Relaxed point defects in MgAl2O4 (Fd-3m)

Each is one defect in a periodic cell, named by the atoms that it adds and removes. Nearby atoms may have rearranged, and its site needn't be the most stable one. Unless it was free, the lattice is the bulk crystal's, which may come from another functional.

One interstitial O atom (Al24Mg12O49, charge -2), loosely relaxed in r2SCAN:
85
Lattice="-8.0846 -4.0423 4.0423 -4.0423 4.0423 8.0846 -4.0423 8.0846 -4.0423" pbc="T T T"
Al -4.022 6.102 -2.052
O -5.934 6.162 -1.952
Al -2.103 1.934 -0.121
O -9.971 3.98 -0.091
O -4.134 6.195 -0.142
O -5.933 7.968 -0.149
Al -8.059 4.066 0.009
Al -6.046 6.076 -0.019
O -3.967 1.884 0.06
O -6.144 4.152 0.091
O -7.932 5.951 0.153
Mg -7.148 9.11 0.926
Mg -11.078 5.307 0.95
Mg -7.079 1.038 1.074
O -2.059 1.826 1.712
Al -9.837 8.069 1.846
Al -2.001 -0.021 1.941
O -3.911 0.096 1.874
O -10.203 1.934 1.907
O -6.107 5.914 1.931
Al -3.928 2.015 2.017
Al -5.971 4.023 1.992
O -4.134 4.002 2.044
O -7.867 4.092 1.955
O -12.2 3.961 2.075
Al -7.992 6.002 2.106
O -8.21 -0.119 2.162
O -5.858 2.12 2.175
O -9.824 6.017 2.258
O -7.992 7.878 2.257
Mg -9.095 3.042 3.037
Mg -5.051 7.107 3.027
Mg -5.088 -0.855 3.198
O -3.345 2.436 3.687
O -8.415 -2.119 3.803
O -10.094 -0.147 3.857
O -9.951 7.967 3.876
O -5.822 3.858 3.97
Al -12.13 4.075 4.001
Al -3.885 4.1 3.996
Al -10.085 6.07 4.044
O -8.13 6.136 4.034
O -7.952 1.825 4.113
Al -6.126 2.053 4.077
O -12.031 5.979 4.129
Al -8.041 8.06 4.072
O -7.954 10.005 4.128
Al -8.246 -0.163 4.158
O -10.226 4.138 4.172
O -6.124 8.234 4.174
O -4.95 0.794 4.321
O -6.618 -0.759 4.457
Mg -11.069 1.046 5.02
Mg -7.042 4.954 5.05
Mg -11.12 9.089 4.978
O -3.904 4.136 5.909
O -12.043 4.192 5.943
O -10.229 5.975 5.942
O -7.973 8.228 5.937
O -8.403 0.141 5.98
O -6.302 1.857 6.02
Al -12.145 6.09 6.045
Al -8.177 1.938 6.109
O -8.235 3.905 6.143
Al -10.134 4.064 6.062
O -6.012 6.182 6.068
O -10.077 2.21 6.196
O -14.032 6.206 6.177
O -12.201 8 6.191
Mg -5.043 3.01 7.026
Mg -9.082 7.087 7.04
Mg -9.378 -1.089 7.152
O -8.232 2.172 7.994
O -10.021 3.993 7.986
O -12.217 6.197 7.989
Al -10.1 2.116 8.149
Al -8.107 4.026 8.074
O -6.243 4.061 8.089
Al -14.138 6.103 8.073
O -12.014 1.952 8.198
O -10.084 0.318 8.283
Al -10.076 0.08 10.13
Al -12.147 2.018 10.098
O -10.231 2.01 10.062
Al -14.14 4.048 10.083

One interstitial O atom (Al24Mg12O49, charge -1, atomic moments summing to 0.9 μB), loosely relaxed in r2SCAN:
85
Lattice="-8.0846 -4.0423 4.0423 -4.0423 4.0423 8.0846 -4.0423 8.0846 -4.0423" pbc="T T T"
Al -4.034 6.091 -2.037
O -5.945 6.178 -1.933
Al -2.056 1.981 -0.068
O -9.99 3.949 -0.106
O -4.155 6.195 -0.133
O -5.955 7.981 -0.134
Al -8.078 4.052 0.006
Al -6.069 6.082 -0.014
O -3.933 1.912 0.065
O -6.165 4.162 0.089
O -7.96 5.943 0.134
Mg -7.057 1.028 1.036
Mg -11.083 5.18 0.97
Mg -7.187 9.063 0.966
O -3.888 0.106 1.833
O -2.078 1.891 1.801
O -10.206 1.926 1.914
O -7.926 4.124 1.938
O -6.159 5.952 1.919
Al -2.001 0.002 1.966
Al -3.97 2.041 2.002
Al -6.013 4.06 1.986
Al -10.106 7.998 2.03
O -8.188 -0.11 2.146
O -5.893 2.17 2.128
O -12.215 3.957 2.098
O -4.147 4.021 2.055
Al -8.065 6.036 2.074
O -8.162 7.911 2.233
O -9.942 6.056 2.266
Mg -9.079 3.022 3.045
Mg -5.063 7.097 3.031
Mg -5.022 -0.946 3.068
O -3.662 2.386 3.783
O -8.329 -2.027 3.868
O -10.02 -0.11 3.909
O -5.877 3.926 3.943
Al -6.075 2.103 4.042
Al -12.136 4.055 4.024
Al -3.945 4.131 3.989
O -8.167 6.144 4.009
O -9.995 7.952 3.963
Al -8.16 -0.102 4.095
O -4.963 0.735 4.083
O -7.915 1.826 4.127
Al -10.091 6.038 4.088
Al -8.078 8.067 4.072
O -7.971 9.999 4.148
O -10.217 4.116 4.181
O -12.023 5.947 4.165
O -6.159 8.215 4.164
O -6.463 -0.617 4.352
Mg -11.096 1.058 5.013
Mg -11.126 9.094 5.042
Mg -7.043 5.017 5.062
O -3.911 4.167 5.917
O -8.07 0.105 6.028
O -6.196 1.869 5.957
O -12.025 4.152 5.954
O -10.224 5.942 5.971
O -7.97 8.217 5.959
Al -8.089 1.974 6.092
O -8.192 3.905 6.146
Al -10.112 4.034 6.067
Al -12.148 6.057 6.067
O -5.972 6.199 6.116
O -9.992 2.147 6.172
O -14.055 6.17 6.169
O -12.227 7.972 6.184
Mg -5.025 3.021 7.036
Mg -9.198 -1.058 7.123
Mg -9.094 7.086 7.056
O -8.182 2.155 7.977
O -9.987 3.957 7.971
O -12.235 6.178 7.986
Al -10.07 2.07 8.112
Al -8.068 4.039 8.061
O -6.185 4.118 8.113
Al -14.154 6.079 8.076
O -10.123 0.232 8.215
O -11.996 1.959 8.186
O -10.204 1.955 10.01
Al -10.092 0.027 10.103
Al -12.12 2.029 10.102
Al -14.138 4.055 10.092

One interstitial Al atom (Al25Mg12O48, charge +3), loosely relaxed in r2SCAN:
85
Lattice="-8.0846 -4.0423 4.0423 -4.0423 4.0423 8.0846 -4.0423 8.0846 -4.0423" pbc="T T T"
Al -2.039 4.05 -2.011
Al -4.031 6.116 -1.988
O -5.944 6.224 -1.866
O -9.958 4.052 -0.069
O -4.167 6.272 -0.062
Al -2.06 1.987 -0.016
Al -8.063 4.05 0.031
Al -6.011 6.078 0.036
O -6.181 8.067 -0.047
O -3.984 1.827 0.122
O -6.175 4.213 0.118
O -7.97 6.172 0.113
Mg -7.063 0.968 1.026
Mg -11.126 5.099 1.054
Mg -6.839 9.438 1.248
O -2.178 1.879 1.895
O -7.967 4.208 1.913
O -6.171 5.976 1.918
O -8.138 8.067 1.912
Al -2.004 0.012 2.005
O -10.217 1.95 1.955
Al -4.068 2.022 1.968
Al -6.062 4.046 2.023
O -8.225 -0.152 2.115
O -3.98 0.028 2.128
O -5.947 2.114 2.132
O -4.158 3.879 2.138
Al -8.053 6.069 2.075
O -9.949 6.213 2.149
O -12.267 4.003 2.202
Mg -5.103 -1.487 2.69
Mg -9.066 3.048 3.048
Mg -5.062 7.122 3.026
O -8.228 -1.96 3.9
O -10.044 -0.147 3.931
O -5.953 3.873 3.926
O -8.146 6.267 3.918
O -9.922 8.033 3.894
Al -8.153 -0.067 3.997
Al -4.083 0.009 4.042
O -4.141 1.913 3.952
Al -6.12 2.011 4.009
Al -4.069 4.036 4.026
O -5.954 -0.004 4.068
O -7.963 1.819 4.1
Al -12.053 4.112 4.075
Al -10.07 6.11 4.055
Al -8.052 8.152 4.111
O -10.175 4.203 4.156
O -12.004 6.016 4.187
O -6.171 8.259 4.156
O -7.948 10.053 4.162
Mg -11.154 1.001 5.038
Mg -7.089 5.04 5.015
Mg -11.042 9.12 5.029
O -7.949 0.049 5.879
O -6.195 1.862 5.905
O -3.977 4.041 5.914
Al -8.104 1.975 6.025
O -12.009 4.213 5.961
O -10.173 5.997 5.957
O -7.98 8.25 5.991
Al -6.086 -0.008 6.069
O -10.002 2.102 6.128
O -8.196 3.886 6.127
Al -10.099 4.047 6.053
Al -12.029 6.14 6.123
O -6.012 6.149 6.165
O -12.217 8.146 6.222
O -13.863 6.315 6.339
Mg -9.095 -1.033 7.023
Mg -5.115 3.004 7.077
Mg -9.079 7.096 7.108
Al -10.182 1.96 7.984
O -8.232 2.088 7.978
O -10.006 3.887 7.958
Al -8.119 3.99 7.999
O -12.16 6.235 8.042
O -12.099 1.858 8.121
O -10.261 0.006 8.164
O -6.249 4.098 8.22
Al -14.09 6.141 8.183
O -10.414 1.805 9.833
Al -12.236 1.968 10.05
Al -10.131 0.009 10.108

O in place of one Mg atom (Al24Mg11O49, charge +2), loosely relaxed in r2SCAN:
84
Lattice="-8.0846 -4.0423 4.0423 -4.0423 4.0423 8.0846 -4.0423 8.0846 -4.0423" pbc="T T T"
Al -4.029 5.869 -2.037
O -5.871 6.251 -1.958
O -4.109 6.261 -0.202
O -5.876 8.017 -0.194
O -9.981 3.882 -0.119
Al -2.08 1.996 0.024
Al -8.055 4.065 0.009
Al -6.05 6.08 -0.019
O -3.96 1.888 0.131
O -6.148 4.188 0.081
O -7.951 5.982 0.083
Mg -7.092 0.996 1.042
Mg -7.082 9.099 0.989
O -11.203 4.997 1.088
O -11.93 4.258 1.816
O -4.03 0.093 1.933
O -10.241 1.879 1.922
O -2.161 1.877 1.925
O -7.968 4.177 1.893
O -6.147 5.987 1.874
Al -2.226 0.01 2.012
Al -4.096 2.035 2.027
Al -6.058 4.056 2.017
Al -8.053 6.058 1.992
O -5.983 2.153 2.127
O -4.16 3.941 2.115
O -8.218 7.957 2.111
O -8.199 -0.153 2.166
O -10.004 6.192 2.163
Mg -9.115 3.059 3.01
Mg -5.143 -1.041 3.071
Mg -5.059 7.044 3.074
O -8.247 -1.911 3.947
O -10.008 -0.139 3.943
O -4.174 2.128 3.923
O -5.96 3.949 3.919
O -8.216 6.147 3.906
O -10.009 7.959 3.93
Al -6.088 2.045 4.044
Al -4.051 4.03 4.038
Al -8.093 8.038 4.019
Al -8.097 0.045 4.072
Al -10.129 6.055 4.082
O -6.208 0.131 4.166
O -8.005 1.938 4.153
Al -12.121 4.066 4.22
O -10.255 4.154 4.16
O -12.037 5.937 4.172
O -6.188 8.161 4.17
O -7.984 9.964 4.177
Mg -11.119 1.025 5.043
Mg -7.086 5.032 5.056
Mg -11.125 9.109 5.053
O -7.998 0.126 5.963
O -6.192 1.936 5.964
O -3.943 4.126 5.958
O -12.038 4.154 6.025
O -10.242 5.947 5.968
O -7.984 8.101 5.957
Al -6.101 0.053 6.055
Al -8.107 2.036 6.07
Al -10.11 4.037 6.102
Al -12.138 6.082 6.102
Al -6.052 8.026 6.075
O -10.019 2.14 6.177
O -8.219 3.943 6.186
O -5.949 6.132 6.203
O -14.048 6.161 6.193
O -12.251 7.986 6.196
Mg -9.102 -1.025 7.06
Mg -5.059 3.036 7.1
Mg -9.121 7.025 7.101
O -8.215 2.133 7.984
O -10.027 3.925 7.99
O -12.251 6.186 8.002
Al -10.12 2.004 8.086
Al -8.139 4.03 8.087
Al -14.158 6.015 8.099
O -10.223 0.089 8.188
O -12.023 1.888 8.202
O -6.202 4.136 8.234
O -10.238 1.883 9.999
Al -10.134 -0.006 10.075
Al -12.123 1.974 10.085

O in place of one Mg atom (Al24Mg11O49, charge -2), loosely relaxed in r2SCAN:
84
Lattice="-8.0846 -4.0423 4.0423 -4.0423 4.0423 8.0846 -4.0423 8.0846 -4.0423" pbc="T T T"
Al -3.97 6.015 -2.01
O -5.872 6.268 -1.941
O -9.945 3.895 -0.181
O -4.153 6.12 -0.056
O -5.893 8.003 -0.134
Al -2.019 2.033 -0.032
Al -8.129 4.07 -0.016
Al -6.047 6.092 0
O -4.015 1.906 0.08
O -6.187 4.187 0.091
O -7.945 5.992 0.082
Mg -7.077 1.013 0.992
Mg -7.063 9.114 0.976
O -12.563 4.745 1.825
O -4.001 0.102 1.925
O -10.147 1.83 1.896
O -2.312 2.018 1.858
O -7.974 4.177 1.898
O -6.191 5.982 1.906
Al -2.12 0.076 1.999
Al -4.126 2.048 1.986
Al -6.099 4.075 2.015
Al -8.131 6.087 2.005
Al -10.116 8.06 2.015
O -8.188 -0.109 2.07
O -5.998 2.153 2.119
O -4.216 3.958 2.123
O -8.174 8.021 2.116
O -9.948 6.237 2.183
O -11.634 3.745 2.329
Mg -9.16 3.085 2.976
Mg -5.053 7.063 3.041
Mg -5.139 -1.059 3.068
O -8.266 -1.839 3.832
O -10.033 -0.089 3.887
O -4.188 2.128 3.911
O -5.975 3.935 3.928
O -8.16 6.204 3.942
Al -8.096 -0.031 4.018
Al -6.096 2.032 4.048
Al -4.036 4.024 4.031
Al -10.077 6.067 4.021
O -9.971 8.016 3.955
Al -8.07 8.107 4.019
O -6.188 0.144 4.141
O -8.004 1.93 4.133
Al -12.044 4.022 4.11
O -6.169 8.203 4.118
O -11.966 5.928 4.201
O -7.956 10.012 4.163
O -10.122 4.153 4.263
Mg -7.106 5.034 5.049
Mg -11.096 0.971 5.084
Mg -11.082 9.14 5.057
O -7.987 0.122 5.942
O -3.934 4.127 5.918
O -7.974 8.191 5.94
O -6.174 1.931 5.966
O -11.992 4.135 5.99
O -10.194 5.961 5.977
Al -8.086 2.008 6.057
Al -10.084 4.045 6.095
O -14.004 6.149 6.137
Al -12.096 6.079 6.066
O -5.99 6.176 6.117
O -12.19 7.988 6.141
Al -14.137 8.067 6.07
O -9.994 2.114 6.186
O -8.198 3.915 6.185
Mg -9.002 -1.194 6.958
Mg -5.032 3.087 7.127
Mg -9.111 7.11 7.063
O -8.199 2.123 7.976
O -10.007 3.908 7.982
O -12.198 6.172 7.952
O -10.192 0.045 8.148
Al -10.099 1.966 8.073
Al -8.121 4.042 8.075
Al -14.132 6.109 8.077
O -12.011 1.882 8.177
O -6.276 4.17 8.152
O -10.211 1.882 9.953
Al -12.123 2.001 10.123
Al -14.125 4.021 10.067

O in place of one Mg atom (Al24Mg11O49, charge -4), loosely relaxed in r2SCAN:
84
Lattice="-8.0846 -4.0423 4.0423 -4.0423 4.0423 8.0846 -4.0423 8.0846 -4.0423" pbc="T T T"
Al -6.097 7.931 -1.989
Al -3.876 5.903 -1.931
O -5.877 6.128 -1.936
O -9.965 3.837 -0.207
O -5.852 7.85 -0.081
Al -8.167 4.039 -0.019
O -4.195 5.748 -0.046
Al -6.009 5.963 0.041
O -6.291 4.101 0.135
O -7.974 5.96 0.067
O -4.255 1.84 0.151
Al -1.607 1.954 0.398
Mg -7.026 1.061 0.949
Mg -7.054 9.064 0.92
O -2.547 2.868 1.665
O -10.036 1.693 1.759
O -8.075 4.16 1.906
O -6.287 5.958 1.919
O -8.055 -0.135 2.005
O -3.888 0.15 1.996
Al -4.161 2.179 1.961
Al -8.173 6.079 1.986
Al -6.221 4.07 2.093
O -8.193 8.018 2.079
O -6.041 2.17 2.183
O -4.428 4.117 2.226
O -9.971 6.251 2.18
O -11.531 3.502 2.434
Mg -9.45 3.13 2.872
Mg -5.006 6.988 2.946
Mg -5.123 -1.03 3.06
O -8.039 -1.806 3.833
O -9.849 -0.013 3.753
Al -8.039 0.054 3.941
O -4.164 2.171 3.906
O -8.167 6.203 3.924
O -9.954 8.021 3.946
O -6.04 3.941 4.025
Al -12.032 4.149 3.964
Al -4.081 4.065 4.047
Al -10.065 6.103 4.034
Al -8.034 8.078 3.991
O -6.144 8.118 4.017
O -6.146 0.193 4.142
O -7.999 1.978 4.129
Al -6.107 2.074 4.073
O -7.939 9.95 4.141
O -11.956 6.015 4.2
O -10.08 4.251 4.285
Mg -11.107 9.093 5.031
Mg -11.027 0.705 5.127
Mg -7.12 5.093 5.113
O -7.962 0.151 5.942
O -11.984 4.129 5.91
O -3.912 4.129 5.933
O -7.91 8.095 5.889
O -9.119 -2.837 6.032
O -6.166 1.946 5.982
Al -8.096 2.029 6.033
O -10.195 5.998 5.999
Al -12.088 6.073 6.045
Al -6.086 -0.013 6.056
Al -10.088 4.047 6.083
O -14.009 6.12 6.086
O -5.862 6.14 6.094
O -12.21 7.976 6.132
Al -14.134 8.052 6.052
O -9.994 2.095 6.166
O -8.198 3.93 6.211
Mg -9.099 -1.13 6.957
Mg -5.007 3.068 7.132
Mg -9.097 7.153 7.095
O -12.206 6.137 7.899
O -8.181 2.145 7.987
O -10.022 3.87 7.972
Al -14.125 6.034 8.027
Al -10.088 1.972 8.064
Al -8.108 4.086 8.092
O -10.198 0.073 8.176
O -11.984 1.894 8.187
O -6.234 4.167 8.19
O -10.157 1.874 9.948
Al -14.029 3.933 10.021
Al -12.072 2.015 10.115

O in place of one Mg atom (Al24Mg11O49, charge +1, atomic moments summing to 0.9 μB), loosely relaxed in r2SCAN:
84
Lattice="-8.0846 -4.0423 4.0423 -4.0423 4.0423 8.0846 -4.0423 8.0846 -4.0423" pbc="T T T"
Al -4.023 5.95 -2.049
O -5.9 6.225 -1.946
O -4.12 6.243 -0.183
O -5.903 8.008 -0.168
O -9.963 3.879 -0.13
Al -2.098 2.007 0.013
Al -8.072 4.061 0.01
Al -6.055 6.08 -0.018
O -3.97 1.897 0.121
O -6.157 4.182 0.089
O -7.951 5.974 0.091
Mg -7.083 0.996 1.035
Mg -7.074 9.098 0.993
O -11.449 4.863 1.191
O -3.994 0.092 1.93
O -10.219 1.883 1.916
O -2.172 1.896 1.91
O -7.956 4.171 1.9
O -6.154 5.978 1.882
Al -2.15 0.015 2.004
Al -4.086 2.026 2.028
O -12.166 4.049 2.009
Al -6.058 4.055 2.016
Al -8.071 6.061 2.001
O -5.974 2.144 2.132
O -4.16 3.936 2.114
O -8.196 7.972 2.12
O -8.191 -0.155 2.172
O -9.965 6.211 2.176
Mg -9.118 3.071 3.004
Mg -5.055 7.061 3.047
Mg -5.123 -1.041 3.069
O -8.278 -1.905 3.936
O -10.007 -0.126 3.942
O -4.167 2.127 3.927
O -5.953 3.946 3.924
O -8.189 6.165 3.926
O -9.995 7.979 3.939
Al -6.078 2.044 4.048
Al -4.045 4.028 4.03
Al -8.082 8.056 4.026
Al -8.094 0.054 4.075
Al -12.112 4.078 4.141
Al -10.112 6.065 4.06
O -6.202 0.13 4.164
O -7.997 1.939 4.151
O -10.234 4.163 4.16
O -12.025 5.955 4.167
O -6.168 8.172 4.168
O -7.97 9.968 4.162
Mg -11.128 1.03 5.041
Mg -7.081 5.033 5.056
Mg -11.121 9.107 5.055
O -3.941 4.134 5.949
O -7.991 0.13 5.958
O -6.184 1.929 5.964
O -12.028 4.154 5.983
O -10.231 5.95 5.96
O -7.975 8.148 5.96
Al -6.084 0.025 6.062
Al -8.097 2.04 6.071
Al -10.111 4.042 6.084
Al -12.131 6.079 6.087
Al -6.056 8.049 6.072
O -10.011 2.137 6.172
O -8.215 3.942 6.186
O -5.953 6.147 6.192
O -14.038 6.162 6.18
O -12.241 7.983 6.186
Mg -9.096 -1.03 7.05
Mg -5.05 3.044 7.104
Mg -9.118 7.053 7.082
O -8.211 2.129 7.981
O -10.022 3.92 7.985
O -12.232 6.173 7.99
Al -10.113 2.002 8.079
Al -8.13 4.029 8.09
Al -14.144 6.037 8.092
O -10.22 0.09 8.19
O -12.022 1.894 8.192
O -6.214 4.148 8.21
O -10.238 1.889 9.994
Al -10.124 -0.007 10.095
Al -12.126 1.976 10.073

O in place of one Mg atom (Al24Mg11O49, charge -1, atomic moments summing to 0.9 μB), loosely relaxed in r2SCAN:
84
Lattice="-8.0846 -4.0423 4.0423 -4.0423 4.0423 8.0846 -4.0423 8.0846 -4.0423" pbc="T T T"
Al -3.981 5.987 -2.039
O -5.863 6.281 -1.964
O -9.94 3.891 -0.169
O -5.862 8.033 -0.193
O -4.127 6.18 -0.11
Al -2.067 2.038 -0.03
Al -8.12 4.069 -0.018
Al -6.043 6.095 -0.017
O -3.999 1.908 0.092
O -6.165 4.197 0.079
O -7.932 5.999 0.071
Mg -7.088 0.998 1.014
Mg -7.052 9.11 0.968
O -12.47 4.772 1.751
O -4.01 0.1 1.92
O -10.163 1.847 1.907
O -2.285 1.979 1.884
O -7.96 4.181 1.891
O -6.168 5.994 1.883
Al -2.157 0.067 1.971
Al -4.126 2.049 2.002
Al -6.086 4.077 2.007
Al -8.122 6.087 1.997
Al -10.111 8.052 2.02
O -8.186 -0.141 2.126
O -5.996 2.152 2.12
O -4.198 3.957 2.119
O -8.161 8.017 2.112
O -11.646 3.799 2.226
O -9.94 6.229 2.175
Mg -9.127 3.08 2.982
Mg -5.056 7.065 3.05
Mg -5.142 -1.06 3.072
O -8.291 -1.898 3.897
O -10.034 -0.1 3.908
O -4.186 2.127 3.916
O -5.974 3.937 3.923
O -8.153 6.198 3.938
Al -6.097 2.029 4.048
Al -4.047 4.026 4.036
Al -10.074 6.071 4.008
O -9.966 8.013 3.954
Al -8.062 8.095 4.011
Al -8.1 -0.03 4.056
O -6.199 0.132 4.15
O -8.005 1.92 4.142
Al -12.039 4.036 4.145
O -6.16 8.203 4.14
O -10.146 4.144 4.239
O -11.977 5.926 4.176
O -7.952 10.005 4.158
Mg -7.097 5.035 5.048
Mg -11.109 0.999 5.068
Mg -11.084 9.131 5.052
O -3.944 4.124 5.931
O -7.97 8.184 5.946
O -7.993 0.116 5.955
O -6.184 1.92 5.963
O -11.998 4.136 5.989
O -10.199 5.954 5.959
Al -8.092 2.01 6.063
Al -10.084 4.045 6.095
O -14.001 6.146 6.137
Al -12.095 6.083 6.067
O -5.988 6.169 6.141
O -12.191 7.986 6.141
Al -14.142 8.066 6.086
O -10.002 2.119 6.187
O -8.201 3.921 6.184
Mg -9.054 -1.109 7.019
Mg -5.047 3.059 7.108
Mg -9.116 7.09 7.059
O -8.206 2.124 7.984
O -10.017 3.914 7.984
O -12.193 6.166 7.959
Al -10.11 1.977 8.083
Al -8.137 4.035 8.073
Al -14.122 6.106 8.072
O -10.211 0.064 8.171
O -12.023 1.886 8.193
O -6.271 4.163 8.166
O -10.229 1.882 9.972
Al -12.133 1.977 10.129
Al -14.125 4.02 10.082

O in place of one Mg atom (Al24Mg11O49, charge -3, atomic moments summing to 0.9 μB), loosely relaxed in r2SCAN:
84
Lattice="-8.0846 -4.0423 4.0423 -4.0423 4.0423 8.0846 -4.0423 8.0846 -4.0423" pbc="T T T"
Al -3.967 5.949 -1.988
Al -5.919 7.915 -2.033
O -5.944 6.051 -1.891
O -9.958 3.853 -0.191
O -5.917 7.878 -0.082
Al -8.144 4.023 -0.021
Al -6.043 5.993 0.029
O -4.133 6.001 -0.024
O -3.982 1.875 0.095
Al -1.827 2.057 0.148
O -6.217 4.103 0.126
O -7.973 5.928 0.081
Mg -7.062 9.065 0.946
Mg -7.028 1.031 0.957
O -10.16 1.835 1.845
O -2.527 2.909 1.773
O -8.017 4.127 1.905
O -6.27 5.96 1.922
O -8.12 -0.088 2.026
O -3.825 0.181 1.964
Al -4.111 2.116 1.99
Al -8.166 6.05 1.989
Al -10.104 8.043 2.008
O -5.979 2.148 2.142
Al -6.166 4.07 2.068
O -8.184 7.985 2.104
O -12.127 3.662 2.22
O -4.383 4.133 2.21
O -9.969 6.211 2.161
Mg -5.044 -1.012 3.04
Mg -9.157 3.004 2.989
Mg -5.041 7.011 2.991
O -8.115 -1.805 3.822
O -9.893 0.006 3.784
O -4.146 2.173 3.914
O -8.183 6.158 3.936
O -9.975 7.968 3.942
Al -8.028 0.008 3.982
O -6.014 3.928 4.001
Al -12.078 3.958 4.013
Al -4.053 4.076 4.044
Al -10.109 6.031 3.989
Al -8.065 8.052 4.012
O -6.122 0.165 4.132
O -7.947 1.941 4.138
Al -6.054 2.049 4.073
O -6.156 8.149 4.098
O -7.964 9.927 4.138
O -10.18 4.112 4.18
O -11.988 5.913 4.181
Mg -11.112 9.057 5.03
Mg -11.036 0.797 5.136
Mg -7.084 5.079 5.105
O -9.293 -2.584 5.917
O -7.937 0.15 5.943
O -3.909 4.152 5.928
O -7.942 8.127 5.932
O -6.136 1.925 5.974
O -11.985 4.1 5.954
O -10.189 5.919 5.954
Al -12.112 6.026 6.038
Al -8.053 2.017 6.058
Al -10.084 4.012 6.061
O -14.024 6.116 6.119
O -12.206 7.934 6.133
Al -14.133 8.07 6.075
O -9.969 2.1 6.183
O -8.184 3.913 6.176
O -5.912 6.17 6.161
Mg -9.046 -1.043 7.031
Mg -4.975 3.054 7.104
Mg -9.099 7.071 7.068
O -12.21 6.129 7.926
O -8.162 2.135 7.986
O -9.955 3.912 7.98
Al -10.07 2 8.088
Al -8.037 4.057 8.089
Al -14.149 6.068 8.052
O -10.183 0.107 8.208
O -11.984 1.925 8.206
O -6.179 4.106 8.174
O -10.151 1.912 9.967
Al -14.074 4.004 10.046
Al -12.073 2.033 10.125

O in place of one Al atom (Al23Mg12O49, charge -3), loosely relaxed in r2SCAN:
84
Lattice="-8.0846 -4.0423 4.0423 -4.0423 4.0423 8.0846 -4.0423 8.0846 -4.0423" pbc="T T T"
Al -4.01 6.095 -2.03
O -5.976 6.273 -1.879
O -3.709 4.356 -1.639
O -9.897 3.987 -0.172
O -6.023 8.026 -0.079
Al -2.012 2.036 -0.032
Al -8.036 4.044 -0.049
Al -6.074 6.097 0.004
O -4.219 6.269 -0.027
O -3.95 1.926 0.051
O -6.127 4.165 0.057
O -7.946 5.925 0.059
Mg -7.098 1.014 0.972
Mg -11.138 4.905 0.961
Mg -7.126 9.095 1.084
O -7.919 4.109 1.822
O -3.952 0.133 1.884
O -2.145 1.929 1.89
O -6.18 5.944 1.915
O -8.274 7.872 1.93
Al -2.026 0.034 2.047
Al -10.067 0.081 2.007
O -10.087 2.03 1.96
Al -4.049 2.038 1.97
Al -6.054 4.05 1.966
Al -8.105 6.061 2.041
Al -10.049 8.018 1.962
O -5.945 2.131 2.104
O -4.139 3.938 2.096
O -10.058 6.082 2.054
O -8.119 -0.13 2.158
O -12.281 4.008 2.212
Mg -5.028 -1.022 3.035
Mg -9.014 3.148 3.071
Mg -5.119 7.086 3.07
O -8.305 5.79 3.826
O -10.378 7.788 3.805
O -8.163 -1.973 3.908
O -4.141 2.138 3.906
O -5.93 3.93 3.913
O -9.869 -0.142 3.992
Al -8.043 -0.025 4.033
Al -6.044 2.022 4.025
Al -4.026 4.041 4.012
Al -10.094 5.948 4.006
O -6.176 0.118 4.095
Al -12.193 4.047 4.087
O -7.937 1.931 4.153
O -10.3 4.061 4.176
O -12.069 5.895 4.178
O -5.932 8.297 4.253
O -7.847 10.385 4.269
Mg -11.143 0.986 4.901
O -9.312 8.123 4.9
Mg -7.074 5.066 5.036
Mg -11.031 9.117 5.086
O -7.942 0.1 5.917
O -3.918 4.145 5.919
O -10.234 5.855 5.943
O -6.138 1.894 5.951
O -12.054 4.131 6
Al -8.058 1.996 6.053
Al -10.141 3.995 6.052
Al -12.125 6.044 6.062
O -12.206 7.967 6.111
Al -14.112 8.073 6.052
O -9.991 2.083 6.153
O -8.189 3.902 6.164
O -14.036 6.184 6.172
O -5.932 6.179 6.156
Mg -9.103 7.157 6.837
Mg -9.044 -1.028 7.058
Mg -5.023 3.023 7.09
O -12.176 6.215 7.929
O -8.17 2.12 7.968
O -9.995 3.899 7.964
Al -10.09 1.997 8.061
Al -8.084 4.054 8.058
Al -14.149 6.063 8.121
O -10.197 0.094 8.167
O -12.004 1.899 8.174
O -6.185 4.17 8.177
O -10.189 1.904 9.962
Al -12.11 2.017 10.091
